Relaxed crystal structures

NbVC (P3m1), relaxed in r2SCAN:
{"group": "P3m1", "cell": {"a": 3.017, "c": 4.756}, "sites": [["Nb", "1a", 0, 0, 0], ["V", "1b", "1/3", "2/3", 0.498], ["C", "1c", "2/3", "1/3", 0.7222]]}

TiV3Zn2C2 (P3m1), relaxed in r2SCAN:
{"group": "P3m1", "cell": {"a": 2.935, "c": 13.126}, "sites": [["Ti", "1a", 0, 0, 0], ["V", "1a", 0, 0, 0.336], ["V", "1b", "1/3", "2/3", 0.5001], ["V", "1b", "1/3", "2/3", 0.8268], ["Zn", "1a", 0, 0, 0.6635], ["Zn", "1b", "1/3", "2/3", 0.1714], ["C", "1c", "2/3", "1/3", 0.4182], ["C", "1c", "2/3", "1/3", 0.908]]}

TiV3Ga2C2 (P3m1), relaxed in r2SCAN:
{"group": "P3m1", "cell": {"a": 2.945, "c": 12.966}, "sites": [["Ti", "1a", 0, 0, 0], ["V", "1a", 0, 0, 0.3321], ["V", "1b", "1/3", "2/3", 0.4998], ["V", "1b", "1/3", "2/3", 0.8227], ["Ga", "1a", 0, 0, 0.6611], ["Ga", "1b", "1/3", "2/3", 0.1706], ["C", "1c", "2/3", "1/3", 0.4156], ["C", "1c", "2/3", "1/3", 0.9072]]}

VCrC (P21212), relaxed in r2SCAN:
{"group": "P2_12_12", "cell": {"a": 4.405, "b": 4.938, "c": 5.65}, "sites": [["V", "4c", 0.2324, 0.1768, 0.1405], ["Cr", "4c", 0.2437, 0.6739, 0.3669], ["C", "2a", 0, 0, 0.8712], ["C", "2b", 0, 0.5, 0.6179]]}
